Relaxed structures from a DFT study of a single Rh adatom on two layers of pseudomorphic Rh on Ru(0001)

They can include metastable forms and reference structures, such as a clean host or a free molecule. Learned potentials proposed many of the starting structures, and made any amorphous part.

A clean slab (Rh32Ru48, net moment 15.5 μB), relaxed in r2SCAN+rVV10 with the first 32 atoms held:
80
Lattice="10.7864 0 0 5.3932 9.3413 0 0 0 24" pbc="T T F"
Ru 0 0 2
Ru 2.697 0 2
Ru 5.393 0 2
Ru 8.09 0 2
Ru 1.348 2.335 2
Ru 4.045 2.335 2
Ru 6.742 2.335 2
Ru 9.438 2.335 2
Ru 2.697 4.671 2
Ru 5.393 4.671 2
Ru 8.09 4.671 2
Ru 10.787 4.671 2
Ru 4.045 7.006 2
Ru 6.742 7.006 2
Ru 9.438 7.006 2
Ru 12.135 7.006 2
Ru 2.697 1.557 4.127
Ru 5.393 1.557 4.127
Ru 8.09 1.557 4.127
Ru 10.787 1.557 4.127
Ru 4.045 3.892 4.127
Ru 6.742 3.892 4.127
Ru 9.438 3.892 4.127
Ru 12.135 3.892 4.127
Ru 5.393 6.228 4.127
Ru 8.09 6.228 4.127
Ru 10.787 6.228 4.127
Ru 13.483 6.228 4.127
Ru 6.742 8.563 4.127
Ru 9.438 8.563 4.127
Ru 12.135 8.563 4.127
Ru 14.831 8.563 4.127
Ru 0 0 6.215
Ru 2.697 0 6.215
Ru 5.393 0 6.215
Ru 8.09 0 6.215
Ru 1.348 2.335 6.215
Ru 4.045 2.335 6.215
Ru 6.742 2.335 6.215
Ru 9.438 2.335 6.215
Ru 2.697 4.671 6.215
Ru 5.393 4.671 6.215
Ru 8.09 4.671 6.215
Ru 10.787 4.671 6.215
Ru 4.045 7.006 6.215
Ru 6.742 7.006 6.215
Ru 9.438 7.006 6.215
Ru 12.135 7.006 6.215
Rh 2.697 1.557 8.36
Rh 5.393 1.557 8.36
Rh 8.09 1.557 8.36
Rh 10.787 1.557 8.36
Rh 4.045 3.892 8.36
Rh 6.742 3.892 8.36
Rh 9.438 3.892 8.36
Rh 12.135 3.892 8.36
Rh 5.393 6.228 8.36
Rh 8.09 6.228 8.36
Rh 10.787 6.228 8.36
Rh 13.483 6.228 8.36
Rh 6.742 8.563 8.36
Rh 9.438 8.563 8.36
Rh 12.135 8.563 8.36
Rh 14.831 8.563 8.36
Rh 0 0 10.539
Rh 2.697 0 10.539
Rh 5.393 0 10.539
Rh 8.09 0 10.539
Rh 1.348 2.335 10.539
Rh 4.045 2.335 10.539
Rh 6.742 2.335 10.539
Rh 9.438 2.335 10.539
Rh 2.697 4.671 10.539
Rh 5.393 4.671 10.539
Rh 8.09 4.671 10.539
Rh 10.787 4.671 10.539
Rh 4.045 7.006 10.539
Rh 6.742 7.006 10.539
Rh 9.438 7.006 10.539
Rh 12.135 7.006 10.539

A clean slab (Rh32Ru48), relaxed in PBEsol with the first 32 atoms held:
80
Lattice="10.7644 0 0 5.3822 9.3222 0 0 0 23.951" pbc="T T F"
Ru 0 0 1.996
Ru 2.691 0 1.996
Ru 5.382 0 1.996
Ru 8.073 0 1.996
Ru 1.346 2.331 1.996
Ru 4.037 2.331 1.996
Ru 6.728 2.331 1.996
Ru 9.419 2.331 1.996
Ru 2.691 4.661 1.996
Ru 5.382 4.661 1.996
Ru 8.073 4.661 1.996
Ru 10.764 4.661 1.996
Ru 4.037 6.992 1.996
Ru 6.728 6.992 1.996
Ru 9.419 6.992 1.996
Ru 12.11 6.992 1.996
Ru 2.691 1.554 4.118
Ru 5.382 1.554 4.118
Ru 8.073 1.554 4.118
Ru 10.765 1.554 4.118
Ru 4.037 3.884 4.118
Ru 6.728 3.884 4.118
Ru 9.419 3.884 4.118
Ru 12.11 3.884 4.118
Ru 5.382 6.215 4.118
Ru 8.073 6.215 4.118
Ru 10.764 6.215 4.118
Ru 13.456 6.215 4.118
Ru 6.728 8.545 4.118
Ru 9.419 8.545 4.118
Ru 12.11 8.545 4.118
Ru 14.801 8.545 4.118
Ru 0 0 6.2
Ru 2.691 0 6.2
Ru 5.382 0 6.2
Ru 8.073 0 6.2
Ru 1.346 2.331 6.2
Ru 4.037 2.331 6.2
Ru 6.728 2.331 6.2
Ru 9.419 2.331 6.2
Ru 2.691 4.661 6.2
Ru 5.382 4.661 6.2
Ru 8.073 4.661 6.2
Ru 10.764 4.661 6.2
Ru 4.037 6.992 6.2
Ru 6.728 6.992 6.2
Ru 9.419 6.992 6.2
Ru 12.11 6.992 6.2
Rh 2.691 1.554 8.344
Rh 5.382 1.554 8.344
Rh 8.073 1.554 8.344
Rh 10.765 1.554 8.344
Rh 4.037 3.884 8.344
Rh 6.728 3.884 8.344
Rh 9.419 3.884 8.344
Rh 12.11 3.884 8.344
Rh 5.382 6.215 8.344
Rh 8.073 6.215 8.344
Rh 10.764 6.215 8.344
Rh 13.456 6.215 8.344
Rh 6.728 8.545 8.344
Rh 9.419 8.545 8.344
Rh 12.11 8.545 8.344
Rh 14.801 8.545 8.344
Rh 0 0 10.511
Rh 2.691 0 10.511
Rh 5.382 0 10.511
Rh 8.073 0 10.511
Rh 1.346 2.331 10.511
Rh 4.037 2.331 10.511
Rh 6.728 2.331 10.511
Rh 9.419 2.331 10.511
Rh 2.691 4.661 10.511
Rh 5.382 4.661 10.511
Rh 8.073 4.661 10.511
Rh 10.764 4.661 10.511
Rh 4.037 6.992 10.511
Rh 6.728 6.992 10.511
Rh 9.419 6.992 10.511
Rh 12.11 6.992 10.511

A clean slab (Rh32Ru48), relaxed in RPBE with the first 32 atoms held:
80
Lattice="10.9376 0 0 5.4688 9.4723 0 0 0 24.3365" pbc="T T F"
Ru 0 0 2.028
Ru 2.735 0 2.028
Ru 5.469 0 2.028
Ru 8.203 0 2.028
Ru 1.367 2.368 2.028
Ru 4.102 2.368 2.028
Ru 6.836 2.368 2.028
Ru 9.57 2.368 2.028
Ru 2.735 4.736 2.028
Ru 5.469 4.736 2.028
Ru 8.203 4.736 2.028
Ru 10.938 4.736 2.028
Ru 4.102 7.104 2.028
Ru 6.836 7.104 2.028
Ru 9.57 7.104 2.028
Ru 12.305 7.104 2.028
Ru 2.735 1.579 4.184
Ru 5.469 1.579 4.184
Ru 8.203 1.579 4.184
Ru 10.938 1.579 4.184
Ru 4.102 3.947 4.184
Ru 6.836 3.947 4.184
Ru 9.57 3.947 4.184
Ru 12.305 3.947 4.184
Ru 5.469 6.315 4.184
Ru 8.203 6.315 4.184
Ru 10.938 6.315 4.184
Ru 13.672 6.315 4.184
Ru 6.836 8.683 4.184
Ru 9.57 8.683 4.184
Ru 12.305 8.683 4.184
Ru 15.039 8.683 4.184
Ru 0 0 6.294
Ru 2.735 0 6.294
Ru 5.469 0 6.294
Ru 8.203 0 6.294
Ru 1.367 2.368 6.294
Ru 4.102 2.368 6.294
Ru 6.836 2.368 6.294
Ru 9.57 2.368 6.294
Ru 2.735 4.736 6.294
Ru 5.469 4.736 6.294
Ru 8.203 4.736 6.294
Ru 10.938 4.736 6.294
Ru 4.102 7.104 6.294
Ru 6.836 7.104 6.294
Ru 9.57 7.104 6.294
Ru 12.305 7.104 6.294
Rh 2.735 1.579 8.477
Rh 5.469 1.579 8.477
Rh 8.203 1.579 8.477
Rh 10.938 1.579 8.477
Rh 4.102 3.947 8.477
Rh 6.836 3.947 8.477
Rh 9.57 3.947 8.477
Rh 12.305 3.947 8.477
Rh 5.469 6.315 8.477
Rh 8.203 6.315 8.477
Rh 10.938 6.315 8.477
Rh 13.672 6.315 8.477
Rh 6.836 8.683 8.477
Rh 9.57 8.683 8.477
Rh 12.305 8.683 8.477
Rh 15.039 8.683 8.477
Rh 0 0 10.697
Rh 2.735 0 10.697
Rh 5.469 0 10.697
Rh 8.203 0 10.697
Rh 1.367 2.368 10.697
Rh 4.102 2.368 10.697
Rh 6.836 2.368 10.697
Rh 9.57 2.368 10.697
Rh 2.735 4.736 10.697
Rh 5.469 4.736 10.697
Rh 8.203 4.736 10.697
Rh 10.938 4.736 10.697
Rh 4.102 7.104 10.697
Rh 6.836 7.104 10.697
Rh 9.57 7.104 10.697
Rh 12.305 7.104 10.697
